Relaxed structures from a DFT study of Mo(cyclo[C(CH2)CHCHCHCHCH])(PhMe) adsorbed on Mo(110)

They can include metastable forms and reference structures, such as a clean host or a free molecule. Learned potentials proposed many of the starting structures, and made any amorphous part.

A slab (C14H15Mo101), relaxed in rev-vdW-DF2 with the first 50 atoms held:
130
Lattice="13.6343 0 0 -4.5448 12.8545 0 0 0 25" pbc="T T F"
Mo 0 0 6
Mo 2.727 0 6
Mo 5.454 0 6
Mo 8.181 0 6
Mo 10.907 0 6
Mo -0.909 2.571 6
Mo 1.818 2.571 6
Mo 4.545 2.571 6
Mo 7.272 2.571 6
Mo 9.998 2.571 6
Mo -1.818 5.142 6
Mo 0.909 5.142 6
Mo 3.636 5.142 6
Mo 6.363 5.142 6
Mo 9.089 5.142 6
Mo -2.727 7.713 6
Mo 0 7.713 6
Mo 2.727 7.713 6
Mo 5.454 7.713 6
Mo 8.181 7.713 6
Mo -3.636 10.284 6
Mo -0.909 10.284 6
Mo 1.818 10.284 6
Mo 4.545 10.284 6
Mo 7.272 10.284 6
Mo 0.909 1.286 8.226
Mo 3.636 1.286 8.226
Mo 6.363 1.286 8.226
Mo 9.089 1.286 8.226
Mo 11.816 1.286 8.226
Mo 0 3.856 8.226
Mo 2.727 3.856 8.226
Mo 5.454 3.856 8.226
Mo 8.181 3.856 8.226
Mo 10.907 3.856 8.226
Mo -0.909 6.427 8.226
Mo 1.818 6.427 8.226
Mo 4.545 6.427 8.226
Mo 7.272 6.427 8.226
Mo 9.999 6.427 8.226
Mo -1.818 8.998 8.226
Mo 0.909 8.998 8.226
Mo 3.636 8.998 8.226
Mo 6.363 8.998 8.226
Mo 9.089 8.998 8.226
Mo -2.727 11.569 8.226
Mo 0 11.569 8.226
Mo 2.727 11.569 8.226
Mo 5.454 11.569 8.226
Mo 8.181 11.569 8.226
Mo 1.824 2.567 10.432
Mo 7.281 2.587 10.423
Mo 3.645 5.139 10.446
Mo 11.813 5.143 10.448
Mo -0.004 7.7 10.433
Mo -0.909 10.254 10.427
Mo 4.546 10.304 10.445
Mo -4.539 12.85 10.448
Mo 8.178 0.007 10.452
Mo -0.898 2.564 10.473
Mo 4.546 2.582 10.462
Mo 10.004 2.567 10.46
Mo 0.926 5.136 10.477
Mo 6.361 5.141 10.461
Mo 9.093 5.147 10.458
Mo 2.711 7.713 10.458
Mo 5.434 7.726 10.472
Mo 8.179 7.711 10.457
Mo 10.899 7.711 10.462
Mo -3.632 10.286 10.463
Mo 1.829 10.283 10.46
Mo 7.279 10.284 10.458
Mo -1.825 12.846 10.464
Mo 0.897 12.849 10.452
Mo 6.367 12.851 10.471
Mo 6.415 1.288 12.617
Mo 9.119 1.293 12.588
Mo 11.814 1.286 12.596
Mo 5.474 3.839 12.612
Mo -0.059 3.895 12.611
Mo 8.173 3.851 12.581
Mo 10.912 3.851 12.606
Mo -0.926 6.42 12.575
Mo 1.84 6.436 12.586
Mo 4.573 6.421 12.562
Mo 7.287 6.428 12.601
Mo 9.992 6.414 12.604
Mo -1.84 8.992 12.577
Mo 6.402 8.981 12.589
Mo 9.088 8.989 12.605
Mo -2.722 11.547 12.587
Mo 0.004 11.514 12.617
Mo 5.471 11.547 12.602
Mo 8.177 11.568 12.586
Mo 0.931 1.296 12.7
Mo 3.635 1.303 12.744
Mo 2.715 3.855 12.699
Mo 0.899 8.995 12.663
Mo 3.64 9.022 12.743
Mo 2.739 11.567 12.68
Mo 5.513 0.045 14.509
C 1.158 3.047 14.629
C 3.621 2.862 14.707
C 3.584 10.553 14.713
C 2.187 0.801 14.79
C 2.163 8.505 14.754
C 3.551 1.383 14.911
C 1.006 1.621 14.879
H 0.269 3.661 14.904
C 2.444 3.714 14.864
C 3.489 9.086 14.89
C 0.967 9.323 14.918
H 2.073 7.451 15.043
H 4.557 10.958 15.035
H 4.567 3.304 15.066
H -2.448 12.616 15.133
H 0.085 8.804 15.304
C 2.444 11.32 15.323
H 0.107 1.238 15.366
C 1.149 10.694 15.374
H 4.256 8.553 15.458
H 1.623 5.531 15.683
H 3.415 5.462 15.704
H 4.127 1.031 15.827
C 2.494 4.871 15.829
H 8.093 0.246 15.922
C 2.596 12.574 16.018
H 0.46 11.015 16.17
H 2.459 4.508 16.874
H 2.142 12.649 17.015

A slab (C14H15Mo101), relaxed in rev-vdW-DF2 with the first 50 atoms held:
130
Lattice="13.6343 0 0 -4.5448 12.8545 0 0 0 25" pbc="T T F"
Mo 0 0 6
Mo 2.727 0 6
Mo 5.454 0 6
Mo 8.181 0 6
Mo 10.907 0 6
Mo -0.909 2.571 6
Mo 1.818 2.571 6
Mo 4.545 2.571 6
Mo 7.272 2.571 6
Mo 9.998 2.571 6
Mo -1.818 5.142 6
Mo 0.909 5.142 6
Mo 3.636 5.142 6
Mo 6.363 5.142 6
Mo 9.089 5.142 6
Mo -2.727 7.713 6
Mo 0 7.713 6
Mo 2.727 7.713 6
Mo 5.454 7.713 6
Mo 8.181 7.713 6
Mo -3.636 10.284 6
Mo -0.909 10.284 6
Mo 1.818 10.284 6
Mo 4.545 10.284 6
Mo 7.272 10.284 6
Mo 0.909 1.286 8.226
Mo 3.636 1.286 8.226
Mo 6.363 1.286 8.226
Mo 9.089 1.286 8.226
Mo 11.816 1.286 8.226
Mo 0 3.856 8.226
Mo 2.727 3.856 8.226
Mo 5.454 3.856 8.226
Mo 8.181 3.856 8.226
Mo 10.907 3.856 8.226
Mo -0.909 6.427 8.226
Mo 1.818 6.427 8.226
Mo 4.545 6.427 8.226
Mo 7.272 6.427 8.226
Mo 9.999 6.427 8.226
Mo -1.818 8.998 8.226
Mo 0.909 8.998 8.226
Mo 3.636 8.998 8.226
Mo 6.363 8.998 8.226
Mo 9.089 8.998 8.226
Mo -2.727 11.569 8.226
Mo 0 11.569 8.226
Mo 2.727 11.569 8.226
Mo 5.454 11.569 8.226
Mo 8.181 11.569 8.226
Mo 1.824 2.568 10.433
Mo 7.289 2.587 10.419
Mo 3.645 5.138 10.448
Mo 0.003 7.699 10.441
Mo -0.907 10.248 10.425
Mo 4.542 10.307 10.434
Mo -4.541 12.851 10.448
Mo 5.442 0.002 10.454
Mo 8.167 0.006 10.464
Mo -0.896 2.566 10.472
Mo 4.549 2.584 10.463
Mo 10.005 2.566 10.458
Mo -1.819 5.145 10.45
Mo 0.927 5.129 10.467
Mo 6.362 5.139 10.459
Mo 9.094 5.147 10.458
Mo 2.705 7.716 10.467
Mo 5.438 7.721 10.467
Mo 8.18 7.709 10.456
Mo 10.897 7.709 10.457
Mo -3.635 10.288 10.457
Mo 1.824 10.287 10.478
Mo 7.28 10.281 10.453
Mo -1.824 12.847 10.459
Mo 6.364 12.853 10.467
Mo 6.431 1.304 12.627
Mo 9.127 1.277 12.607
Mo 11.805 1.293 12.593
Mo 10.913 3.845 12.604
Mo -0.052 3.894 12.607
Mo 5.468 3.856 12.612
Mo 8.183 3.852 12.573
Mo -0.936 6.41 12.569
Mo 1.861 6.433 12.59
Mo 4.607 6.409 12.563
Mo 7.295 6.429 12.602
Mo 9.987 6.417 12.606
Mo -1.868 8.982 12.56
Mo 6.4 8.994 12.588
Mo 9.083 8.984 12.609
Mo -2.74 11.544 12.579
Mo -0.022 11.515 12.614
Mo 5.48 11.559 12.568
Mo 8.18 11.569 12.585
Mo 0.921 1.295 12.704
Mo 3.628 1.299 12.731
Mo 2.712 3.869 12.713
Mo 0.866 8.969 12.713
Mo 3.686 9.031 12.726
Mo 2.718 11.499 12.753
Mo 5.502 0.085 14.461
C 1.15 3.026 14.611
C 2.195 8.097 14.62
C 3.617 2.855 14.693
C 2.192 0.79 14.799
H 2.258 7.014 14.836
C 3.445 8.84 14.842
C 3.357 10.313 14.763
C 3.548 1.38 14.893
C 1.005 1.6 14.879
H 0.258 3.634 14.892
C 2.434 3.703 14.868
C 0.926 8.708 14.937
C 0.847 10.121 14.988
H 4.56 3.296 15.06
C 2.063 10.961 15.126
H -2.436 12.604 15.141
H 4.228 10.818 15.196
H 0.091 8.088 15.267
H 0.108 1.215 15.369
H 4.232 8.385 15.449
H -0.075 10.53 15.416
H 4.16 1.013 15.788
C 2.471 4.762 15.941
H 1.591 5.421 15.876
H 3.386 5.374 15.876
C 2.02 12.014 16.141
H 2.984 12.46 16.409
H 2.452 4.29 16.942
H 1.367 11.83 17.004

A slab (C14H15Mo101), relaxed in rev-vdW-DF2 with the first 50 atoms held:
130
Lattice="13.6343 0 0 -4.5448 12.8545 0 0 0 25" pbc="T T F"
Mo 0 0 6
Mo 2.727 0 6
Mo 5.454 0 6
Mo 8.181 0 6
Mo 10.907 0 6
Mo -0.909 2.571 6
Mo 1.818 2.571 6
Mo 4.545 2.571 6
Mo 7.272 2.571 6
Mo 9.998 2.571 6
Mo -1.818 5.142 6
Mo 0.909 5.142 6
Mo 3.636 5.142 6
Mo 6.363 5.142 6
Mo 9.089 5.142 6
Mo -2.727 7.713 6
Mo 0 7.713 6
Mo 2.727 7.713 6
Mo 5.454 7.713 6
Mo 8.181 7.713 6
Mo -3.636 10.284 6
Mo -0.909 10.284 6
Mo 1.818 10.284 6
Mo 4.545 10.284 6
Mo 7.272 10.284 6
Mo 0.909 1.286 8.226
Mo 3.636 1.286 8.226
Mo 6.363 1.286 8.226
Mo 9.089 1.286 8.226
Mo 11.816 1.286 8.226
Mo 0 3.856 8.226
Mo 2.727 3.856 8.226
Mo 5.454 3.856 8.226
Mo 8.181 3.856 8.226
Mo 10.907 3.856 8.226
Mo -0.909 6.427 8.226
Mo 1.818 6.427 8.226
Mo 4.545 6.427 8.226
Mo 7.272 6.427 8.226
Mo 9.999 6.427 8.226
Mo -1.818 8.998 8.226
Mo 0.909 8.998 8.226
Mo 3.636 8.998 8.226
Mo 6.363 8.998 8.226
Mo 9.089 8.998 8.226
Mo -2.727 11.569 8.226
Mo 0 11.569 8.226
Mo 2.727 11.569 8.226
Mo 5.454 11.569 8.226
Mo 8.181 11.569 8.226
Mo 2.757 0.001 10.426
Mo 5.465 0.006 10.433
Mo -0.013 7.711 10.448
Mo 8.177 7.701 10.428
Mo 1.812 10.296 10.45
Mo 0.02 0.005 10.46
Mo 1.819 2.571 10.458
Mo 4.55 2.574 10.456
Mo 7.275 2.57 10.458
Mo 10.007 2.569 10.461
Mo 12.721 2.575 10.459
Mo -1.812 5.145 10.468
Mo 0.911 5.132 10.463
Mo 3.635 5.141 10.459
Mo 6.367 5.132 10.454
Mo 9.097 5.136 10.457
Mo 2.717 7.719 10.464
Mo 5.454 7.716 10.459
Mo 10.897 7.713 10.461
Mo -0.914 10.287 10.465
Mo 4.544 10.284 10.453
Mo 7.272 10.275 10.454
Mo 9.992 10.289 10.466
Mo 3.637 12.843 10.458
Mo 6.378 12.843 10.474
Mo 0.948 1.307 12.562
Mo 3.655 1.308 12.57
Mo 6.371 1.294 12.584
Mo 9.088 1.288 12.592
Mo 8.183 3.839 12.612
Mo 10.912 3.84 12.606
Mo 0.009 3.875 12.594
Mo 2.746 3.877 12.611
Mo 5.463 3.857 12.609
Mo -0.906 6.427 12.595
Mo 1.882 6.413 12.618
Mo 4.586 6.382 12.595
Mo 7.286 6.401 12.577
Mo 9.99 6.394 12.594
Mo 3.64 8.943 12.598
Mo 9.073 8.936 12.627
Mo 6.374 8.957 12.572
Mo -2.711 11.621 12.642
Mo 2.724 11.576 12.584
Mo 5.431 11.587 12.612
Mo 11.799 1.269 12.653
Mo -1.877 8.967 12.705
Mo 0.899 9.004 12.662
Mo -0.024 11.589 12.669
Mo 8.152 11.605 12.751
C 1.977 8.232 14.523
C 6.862 11.438 14.538
C -0.536 8.432 14.646
Mo -3.628 10.282 14.605
C 0.861 10.497 14.74
H 5.749 11.576 14.721
C 7.696 12.641 14.7
H 11.663 0.748 14.821
C 0.789 9.049 14.793
H 0.837 1.489 14.906
H 1.909 7.176 14.874
H -0.574 7.36 14.92
H 2.94 8.673 14.868
H 6.862 9.263 14.925
C -0.335 11.32 14.913
C 7.46 10.188 15.038
H 1.836 10.941 14.999
C -1.701 9.228 15.109
C -1.545 10.641 15.445
H -0.136 12.302 15.357
C 8.89 12.526 15.556
C 0.588 0.914 15.829
H -2.375 8.627 15.755
C 8.355 10.201 16.153
H 1.533 0.704 16.348
H -0.009 1.617 16.438
C 9.055 11.415 16.413
H -1.775 10.931 16.482
H 8.441 9.333 16.809
H -3.888 11.486 17.256

A slab (C14H15Mo101), relaxed in rev-vdW-DF2 with the first 50 atoms held:
130
Lattice="13.6343 0 0 -4.5448 12.8545 0 0 0 25" pbc="T T F"
Mo 0 0 6
Mo 2.727 0 6
Mo 5.454 0 6
Mo 8.181 0 6
Mo 10.907 0 6
Mo -0.909 2.571 6
Mo 1.818 2.571 6
Mo 4.545 2.571 6
Mo 7.272 2.571 6
Mo 9.998 2.571 6
Mo -1.818 5.142 6
Mo 0.909 5.142 6
Mo 3.636 5.142 6
Mo 6.363 5.142 6
Mo 9.089 5.142 6
Mo -2.727 7.713 6
Mo 0 7.713 6
Mo 2.727 7.713 6
Mo 5.454 7.713 6
Mo 8.181 7.713 6
Mo -3.636 10.284 6
Mo -0.909 10.284 6
Mo 1.818 10.284 6
Mo 4.545 10.284 6
Mo 7.272 10.284 6
Mo 0.909 1.286 8.226
Mo 3.636 1.286 8.226
Mo 6.363 1.286 8.226
Mo 9.089 1.286 8.226
Mo 11.816 1.286 8.226
Mo 0 3.856 8.226
Mo 2.727 3.856 8.226
Mo 5.454 3.856 8.226
Mo 8.181 3.856 8.226
Mo 10.907 3.856 8.226
Mo -0.909 6.427 8.226
Mo 1.818 6.427 8.226
Mo 4.545 6.427 8.226
Mo 7.272 6.427 8.226
Mo 9.999 6.427 8.226
Mo -1.818 8.998 8.226
Mo 0.909 8.998 8.226
Mo 3.636 8.998 8.226
Mo 6.363 8.998 8.226
Mo 9.089 8.998 8.226
Mo -2.727 11.569 8.226
Mo 0 11.569 8.226
Mo 2.727 11.569 8.226
Mo 5.454 11.569 8.226
Mo 8.181 11.569 8.226
Mo 10.908 0.002 10.447
Mo 4.555 2.579 10.431
Mo 3.641 5.142 10.448
Mo 11.808 5.141 10.447
Mo 0.887 5.166 10.45
Mo 2.715 7.72 10.448
Mo 10.895 7.675 10.416
Mo 5.444 0.018 10.452
Mo -0.894 2.564 10.453
Mo 1.828 2.571 10.462
Mo 7.279 2.569 10.471
Mo 10.006 2.571 10.46
Mo 6.371 5.142 10.451
Mo 9.076 5.13 10.457
Mo -0.006 7.729 10.464
Mo 5.453 7.708 10.455
Mo 8.167 7.716 10.459
Mo -0.901 10.297 10.496
Mo 1.808 10.299 10.463
Mo 4.542 10.277 10.45
Mo 7.271 10.29 10.461
Mo 9.998 10.27 10.453
Mo -4.534 12.839 10.463
Mo -1.823 12.833 10.472
Mo 3.644 12.851 10.45
Mo 3.648 1.348 12.645
Mo 6.444 1.25 12.573
Mo 9.113 1.284 12.619
Mo 11.813 1.266 12.592
Mo 5.472 3.838 12.622
Mo 8.172 3.847 12.6
Mo 10.902 3.844 12.58
Mo -0.017 3.851 12.551
Mo 2.701 3.948 12.563
Mo 1.85 6.414 12.597
Mo 7.254 6.413 12.605
Mo 9.965 6.41 12.56
Mo 4.549 6.454 12.575
Mo -1.933 8.903 12.577
Mo 3.655 9.005 12.58
Mo 6.363 8.988 12.607
Mo 9.028 8.999 12.606
Mo 2.775 11.561 12.589
Mo 5.463 11.571 12.601
Mo 8.151 11.568 12.587
Mo 0.88 1.262 12.672
Mo -0.922 6.445 12.725
Mo 0.92 9.025 12.73
Mo 0.079 11.626 12.694
Mo -2.721 11.572 12.779
C 3.933 3.012 14.395
Mo -0.953 9.976 14.507
C 0.704 7.071 14.565
C 4.432 0.533 14.736
C 2.092 1.386 14.707
H 3.16 3.762 14.728
H 1.646 6.447 14.702
C 1.538 0.05 14.796
C 3.512 1.645 14.772
H 4.922 3.329 14.812
H 5.475 0.762 15.005
H 1.442 2.236 14.963
C -0.5 6.347 14.976
H -0.446 5.258 15.096
C 0.874 8.46 15.1
C -2.069 11.807 15.125
H 1.912 8.808 15.185
C -0.602 12.068 15.207
H -3.993 12.816 15.257
H 9.941 6.793 15.484
C -1.552 7.023 15.646
H 10.829 5.263 15.652
H -2.497 11.171 15.924
C 10.806 6.311 15.98
H -0.086 11.773 16.136
C -1.31 8.303 16.215
C -0.008 8.895 16.159
H -2.04 8.678 16.938
H 0.348 9.576 16.937
H 10.609 6.348 17.064

A slab (C14H15Mo101), relaxed in rev-vdW-DF2 with the first 50 atoms held:
130
Lattice="13.6343 0 0 -4.5448 12.8545 0 0 0 25" pbc="T T F"
Mo 0 0 6
Mo 2.727 0 6
Mo 5.454 0 6
Mo 8.181 0 6
Mo 10.907 0 6
Mo -0.909 2.571 6
Mo 1.818 2.571 6
Mo 4.545 2.571 6
Mo 7.272 2.571 6
Mo 9.998 2.571 6
Mo -1.818 5.142 6
Mo 0.909 5.142 6
Mo 3.636 5.142 6
Mo 6.363 5.142 6
Mo 9.089 5.142 6
Mo -2.727 7.713 6
Mo 0 7.713 6
Mo 2.727 7.713 6
Mo 5.454 7.713 6
Mo 8.181 7.713 6
Mo -3.636 10.284 6
Mo -0.909 10.284 6
Mo 1.818 10.284 6
Mo 4.545 10.284 6
Mo 7.272 10.284 6
Mo 0.909 1.286 8.226
Mo 3.636 1.286 8.226
Mo 6.363 1.286 8.226
Mo 9.089 1.286 8.226
Mo 11.816 1.286 8.226
Mo 0 3.856 8.226
Mo 2.727 3.856 8.226
Mo 5.454 3.856 8.226
Mo 8.181 3.856 8.226
Mo 10.907 3.856 8.226
Mo -0.909 6.427 8.226
Mo 1.818 6.427 8.226
Mo 4.545 6.427 8.226
Mo 7.272 6.427 8.226
Mo 9.999 6.427 8.226
Mo -1.818 8.998 8.226
Mo 0.909 8.998 8.226
Mo 3.636 8.998 8.226
Mo 6.363 8.998 8.226
Mo 9.089 8.998 8.226
Mo -2.727 11.569 8.226
Mo 0 11.569 8.226
Mo 2.727 11.569 8.226
Mo 5.454 11.569 8.226
Mo 8.181 11.569 8.226
Mo 5.473 0.012 10.435
Mo 10.914 0.027 10.424
Mo 4.543 2.579 10.449
Mo 6.365 5.146 10.444
Mo 11.811 5.135 10.439
Mo -0.014 7.699 10.429
Mo 2.692 7.697 10.43
Mo 8.173 7.717 10.433
Mo 9.986 10.295 10.434
Mo 13.624 0.005 10.456
Mo -0.905 2.585 10.463
Mo 1.817 2.572 10.452
Mo 7.271 2.575 10.47
Mo 9.992 2.579 10.463
Mo 0.905 5.137 10.468
Mo 3.646 5.142 10.455
Mo 9.082 5.152 10.469
Mo 5.453 7.71 10.461
Mo 10.899 7.72 10.468
Mo -0.892 10.27 10.478
Mo 1.82 10.304 10.476
Mo 4.549 10.277 10.462
Mo 7.269 10.29 10.474
Mo -1.813 12.848 10.461
Mo 3.648 12.85 10.475
Mo 0.905 1.297 12.603
Mo 3.615 1.322 12.59
Mo 6.343 1.309 12.573
Mo 9.065 1.324 12.619
Mo 11.806 1.291 12.575
Mo 0.004 3.844 12.593
Mo 2.719 3.847 12.611
Mo 5.455 3.852 12.589
Mo 8.199 3.857 12.595
Mo 10.901 3.872 12.599
Mo -0.906 6.445 12.611
Mo 1.863 6.359 12.592
Mo 4.539 6.402 12.579
Mo 10.066 6.41 12.598
Mo 3.618 8.947 12.609
Mo -1.855 9.099 12.568
Mo -2.772 11.631 12.566
Mo 8.169 11.588 12.616
Mo 7.282 6.45 12.691
Mo 0.889 8.924 12.706
Mo 9.089 8.996 12.669
Mo -0.039 11.643 12.719
Mo 5.441 11.652 12.656
Mo 6.364 8.989 12.771
Mo 2.619 11.535 12.767
C 0.578 7.343 14.423
Mo 4.619 10.391 14.452
C -0.342 9.692 14.635
C 8.961 7.304 14.67
C 7.929 9.562 14.668
H 1.404 6.702 14.827
H -0.405 6.902 14.753
C 6.494 7.498 14.777
C 9.113 8.736 14.847
C 0.739 8.761 14.836
H -1.364 9.299 14.837
C 2.083 9.287 14.794
C 1.223 11.651 14.818
C 7.673 6.666 14.867
H 9.85 6.687 14.925
C -0.145 11.132 14.853
C 6.571 8.982 14.966
H 8.026 10.61 15.006
C 2.378 10.737 14.957
H 5.562 7.052 15.149
H 2.848 8.565 15.123
H 9.993 9.143 15.348
H 1.353 12.638 15.269
H 7.617 5.693 15.361
H -0.886 11.682 15.437
H 2.981 11.031 15.863
C 6.003 9.481 16.302
H 5.815 10.591 16.331
H 5.098 8.936 16.619
H 6.763 9.334 17.091
